Relaxed point defects in SrGa2O4 (Pnma)

Each is one defect in a periodic cell, named by the atoms that it adds and removes. Nearby atoms may have rearranged, and its site needn't be the most stable one. Unless it was free, the lattice is the bulk crystal's, which may come from another functional.

Ga in place of one O atom (Ga33O63Sr16, charge -2, atomic moments summing to 0.6 μB), loosely relaxed in r2SCAN:
112
Lattice="-9.3936 -6.0507 0 9.3936 -6.0507 0 0 -6.0507 10.8253" pbc="T T T"
O 1.044 -9.859 0.219
O -8.348 -6.783 0.218
O 0.987 -6.967 0.267
O 0.99 -3.625 0.268
O 4 -9.845 0.811
O -5.393 -6.796 0.812
O 4.1 -6.85 0.941
O 4.1 -3.741 0.937
Ga -0.766 -9.845 1.142
Ga -0.744 -6.85 1.118
Ga 8.629 -6.799 1.143
Ga -0.743 -3.744 1.118
Ga -4.061 -8.317 1.224
Ga 5.334 -8.325 1.225
Ga -4.109 -5.295 1.176
Ga 5.352 -5.296 1.209
O -2.788 -6.802 1.618
Sr 2.262 -5.296 1.57
O -2.788 -3.789 1.62
Sr 2.26 -11.346 1.723
O -2.736 -9.824 1.709
Sr -7.092 -8.305 1.718
Sr 2.3 -8.337 1.716
O 6.659 -6.819 1.712
O -0.24 -5.296 2.3
O -0.22 -11.347 2.375
O -0.242 -8.349 2.379
O -0.24 -2.244 2.379
O -4.907 -8.293 3.111
O 4.486 -8.349 3.111
O -4.939 -5.295 3.068
O 4.478 -5.295 3.112
Sr -2.394 -11.346 3.747
Sr -2.394 -8.324 3.744
Sr 7.001 -8.318 3.744
Sr -2.399 -5.296 3.685
O 1.917 -12.855 3.823
O 1.918 -9.836 3.823
O 1.919 -6.806 3.762
O 1.919 -3.784 3.763
Ga -8.778 -8.327 4.226
Ga 0.616 -8.314 4.226
Ga 0.633 -5.295 4.198
Ga 0.618 -11.345 4.277
Ga -5.437 -9.838 4.281
Ga 3.976 -9.841 4.296
Ga -5.418 -6.799 4.298
Ga 3.955 -6.804 4.281
O -0.682 -12.853 4.645
O -0.683 -9.84 4.647
O -0.681 -6.792 4.592
O -0.681 -3.8 4.593
O 5.777 -9.852 5.167
O -3.618 -9.839 5.23
O -3.617 -6.789 5.167
O 5.774 -6.801 5.23
O -5.755 -11.346 5.587
O 3.643 -11.346 5.597
O -5.74 -8.338 5.579
O 3.652 -8.302 5.578
O 0.699 -14.409 6.179
O 0.692 -11.349 6.246
O 0.699 -8.285 6.178
O 0.71 -5.297 6.168
Ga -3.95 -11.344 6.536
Ga 5.485 -11.343 6.513
Ga -3.912 -8.319 6.5
Ga 5.48 -8.316 6.499
Ga -0.636 -12.883 6.594
Ga -0.637 -9.814 6.596
Ga 8.789 -9.848 6.561
Ga -0.603 -6.796 6.559
O -1.914 -14.388 6.957
O -1.932 -11.347 7.042
Sr 2.422 -9.777 7.048
O -1.913 -8.306 6.958
O -1.873 -5.296 6.987
Sr 2.426 -12.919 7.054
Sr -6.981 -9.858 7.094
Sr 2.414 -6.785 7.096
O -4.468 -12.852 7.737
O 5.084 -12.891 7.67
O -4.468 -9.836 7.737
O 5.081 -9.795 7.669
O 0.208 -15.92 8.486
O 0.033 -13.007 8.453
O 0.035 -9.691 8.454
O 0.213 -6.777 8.486
Sr -2.356 -12.885 9.126
Sr -2.355 -9.81 9.128
Sr 7.151 -9.841 9.116
Sr -2.234 -6.805 9.114
O 2.686 -14.585 9.165
O -6.635 -11.344 9.213
O 2.694 -8.108 9.169
Ga 2.679 -11.345 9.368
Ga 0.465 -11.352 9.512
Ga 0.746 -14.416 9.728
Ga 4.197 -12.938 9.7
Ga -5.383 -12.826 9.669
Ga -8.649 -11.347 9.728
Ga -5.384 -9.854 9.667
Ga 4.179 -9.732 9.691
Ga 0.747 -8.281 9.729
O -4.041 -11.344 10.034
O -4.015 -14.345 10.054
O -4.014 -8.343 10.056
O 5.607 -11.354 10.15
O -1.114 -11.349 10.611
O -1.133 -14.41 10.671
O 8.341 -11.348 10.67
O -1.131 -8.287 10.672

Ga in place of one Sr atom (Ga33O64Sr15, charge +1), loosely relaxed in r2SCAN:
112
Lattice="-9.3936 -6.0507 0 9.3936 -6.0507 0 0 -6.0507 10.8253" pbc="T T T"
O 1.119 -9.988 0.196
O 1.089 -6.842 0.198
O -8.272 -6.65 0.195
O 1.089 -3.749 0.198
Ga -6.897 -5.293 0.402
O 3.832 -9.994 0.724
O -5.561 -6.642 0.723
O 3.988 -6.836 0.815
O 3.987 -3.752 0.816
Ga -0.72 -6.819 1.132
Ga -0.719 -3.768 1.134
Ga -0.75 -9.855 1.172
Ga -4.058 -8.379 1.227
Ga 5.337 -8.262 1.222
Ga 8.646 -6.783 1.173
Ga -4.11 -5.294 1.217
Ga 5.296 -5.295 1.209
O -2.785 -9.845 1.643
O -2.838 -6.826 1.598
O 6.609 -6.794 1.642
O -2.838 -3.761 1.599
Sr 2.278 -5.295 1.712
Sr 2.266 -8.453 1.769
Sr -7.127 -8.186 1.77
O -0.271 -11.343 2.339
O -0.237 -8.325 2.34
O -0.245 -5.294 2.34
O -0.237 -2.261 2.34
O -4.922 -8.301 3.059
O 4.473 -8.339 3.057
O -4.886 -5.295 3.083
O 4.464 -5.294 3.091
Sr -2.418 -5.294 3.73
Sr -2.39 -11.344 3.757
Sr -2.404 -8.314 3.752
Sr 6.99 -8.325 3.752
O 1.91 -6.804 3.814
O 1.91 -3.784 3.814
O 1.919 -12.885 3.866
O 1.92 -9.805 3.866
Ga 0.702 -11.344 4.146
Ga 3.932 -9.859 4.267
Ga -5.448 -9.829 4.302
Ga -8.769 -8.314 4.275
Ga 0.625 -8.324 4.275
Ga -5.464 -6.781 4.268
Ga 3.945 -6.81 4.301
Ga 0.62 -5.293 4.263
O -0.681 -12.87 4.614
O -0.68 -9.821 4.615
O -0.686 -6.802 4.63
O -0.687 -3.787 4.63
O -3.632 -9.831 5.242
O 5.762 -6.808 5.242
O 5.765 -9.835 5.254
O -3.63 -6.804 5.255
O -5.752 -11.345 5.609
O 3.645 -11.345 5.592
O -5.748 -8.323 5.586
O 3.645 -8.316 5.586
O 0.678 -14.382 6.234
O 0.687 -11.344 6.182
O 0.678 -8.306 6.234
O 0.672 -5.292 6.24
Ga -3.929 -11.345 6.525
Ga 5.435 -11.344 6.537
Ga -3.947 -8.309 6.523
Ga 5.446 -8.331 6.522
Ga -0.607 -12.841 6.561
Ga -0.607 -9.848 6.563
Ga 8.747 -9.823 6.581
Ga -0.644 -6.815 6.583
O -1.914 -14.365 7.047
O -1.914 -8.323 7.047
Sr 2.411 -12.852 7.07
O -1.907 -11.344 7.05
Sr -6.988 -9.828 7.087
Sr 2.411 -9.838 7.071
Sr 2.406 -6.812 7.086
O -1.914 -5.294 7.079
O -4.446 -12.861 7.752
O 4.914 -12.865 7.775
O -4.446 -9.829 7.753
O 4.914 -9.823 7.776
O 0.211 -15.864 8.507
O 0.252 -12.855 8.504
O 0.253 -9.836 8.506
O 0.212 -6.828 8.509
Sr 7.05 -9.814 9.147
Sr -2.343 -6.826 9.147
O 2.793 -14.389 9.2
Sr -2.227 -12.86 9.155
O 2.771 -11.347 9.219
Sr -2.226 -9.83 9.155
O 2.794 -8.302 9.201
O -6.569 -11.346 9.267
Ga -5.206 -12.896 9.578
Ga -8.915 -11.345 9.603
Ga -5.207 -9.793 9.578
Ga 0.782 -14.349 9.702
Ga 4.04 -12.85 9.682
Ga 0.774 -11.347 9.72
Ga 4.04 -9.841 9.682
Ga 0.783 -8.342 9.705
O -3.967 -11.345 10.041
O -4.014 -14.342 10.106
O 5.351 -11.347 10.071
O -4.013 -8.351 10.103
O -0.998 -14.425 10.662
O -1.028 -11.345 10.667
O 8.257 -11.345 10.651
O -0.997 -8.265 10.664

Ga in place of one Sr atom (Ga33O64Sr15, charge -1), loosely relaxed in r2SCAN:
112
Lattice="-9.3936 -6.0507 0 9.3936 -6.0507 0 0 -6.0507 10.8253" pbc="T T T"
O 1.064 -9.859 0.136
O -8.33 -6.778 0.14
O 1.076 -6.826 0.177
O 1.075 -3.761 0.179
O 4.027 -9.83 0.746
O -5.367 -6.808 0.748
O 3.997 -6.821 0.777
O 3.998 -3.767 0.778
Ga -0.744 -9.846 1.11
Ga 5.316 -8.321 1.149
Ga -0.74 -6.816 1.112
Ga 8.647 -6.794 1.114
Ga -0.741 -3.773 1.114
Ga -4.077 -8.32 1.151
Ga -4.151 -5.294 1.191
Ga 5.303 -5.296 1.163
Ga 2.219 -11.346 1.433
O -2.799 -9.831 1.607
O -2.78 -6.812 1.607
O 6.594 -6.809 1.609
O -2.779 -3.775 1.608
Sr 2.287 -8.442 1.723
Sr -7.107 -8.2 1.724
Sr 2.287 -5.295 1.678
O -0.303 -11.344 2.331
O -0.232 -8.329 2.323
O -0.226 -5.295 2.324
O -0.232 -2.26 2.325
O -4.923 -8.316 3.071
O 4.471 -8.324 3.071
O -4.843 -5.294 3.1
O 4.466 -5.295 3.069
Sr -2.399 -11.344 3.721
Sr -2.41 -8.317 3.707
Sr 6.983 -8.321 3.708
Sr -2.401 -5.294 3.708
O 1.913 -6.802 3.786
O 1.912 -3.784 3.787
O 1.913 -12.908 3.918
O 1.913 -9.779 3.92
Ga 0.693 -11.344 4.15
Ga 0.627 -5.292 4.227
Ga -5.445 -9.828 4.283
Ga 3.942 -9.849 4.263
Ga -8.776 -8.318 4.258
Ga 0.618 -8.317 4.258
Ga -5.454 -6.79 4.263
Ga 3.95 -6.812 4.283
O -0.693 -12.866 4.608
O -0.692 -9.824 4.608
O -0.684 -6.807 4.613
O -0.684 -3.781 4.614
O -3.625 -9.835 5.222
O 5.774 -9.829 5.231
O -3.621 -6.811 5.229
O 5.769 -6.804 5.222
O -5.753 -11.345 5.579
O 3.651 -11.345 5.583
O -5.74 -8.326 5.587
O 3.654 -8.312 5.587
O 0.68 -14.38 6.219
O 0.683 -11.344 6.177
O 0.681 -8.309 6.219
O 0.692 -5.295 6.191
Ga -3.94 -11.345 6.517
Ga 5.45 -11.345 6.514
Ga -3.94 -8.317 6.516
Ga 5.453 -8.322 6.517
Ga -0.611 -12.848 6.559
Ga -0.611 -9.844 6.56
Ga 8.778 -9.834 6.578
Ga -0.616 -6.811 6.577
O -1.908 -14.368 7.034
O -1.908 -11.345 7.031
O -1.908 -8.323 7.034
O -1.903 -5.295 7.031
Sr 2.411 -12.854 7.06
Sr -6.976 -9.83 7.081
Sr 2.411 -9.835 7.06
Sr 2.418 -6.81 7.082
O -4.451 -12.856 7.732
O 4.933 -12.854 7.734
O -4.451 -9.833 7.731
O 4.933 -9.835 7.735
O 0.229 -15.884 8.474
O 0.242 -12.852 8.486
O 0.242 -9.836 8.486
O 0.228 -6.806 8.474
Sr -2.273 -12.857 9.135
Sr -2.274 -9.833 9.135
Sr 7.105 -9.833 9.13
Sr -2.289 -6.806 9.13
O 2.794 -14.373 9.171
O -6.598 -11.346 9.154
O 2.785 -11.344 9.187
O 2.792 -8.318 9.173
Ga 4.076 -12.859 9.638
Ga -5.3 -12.85 9.627
Ga -5.3 -9.84 9.625
Ga 4.076 -9.827 9.639
Ga 0.763 -14.364 9.691
Ga -8.65 -11.345 9.673
Ga 0.763 -11.343 9.707
Ga 0.761 -8.323 9.693
O -4 -14.378 10.009
O -3.997 -11.346 10.019
O 5.378 -11.345 10.026
O -4 -8.313 10.008
O -1.052 -14.381 10.636
O -1.042 -11.345 10.641
O 8.32 -11.347 10.629
O -1.053 -8.309 10.638
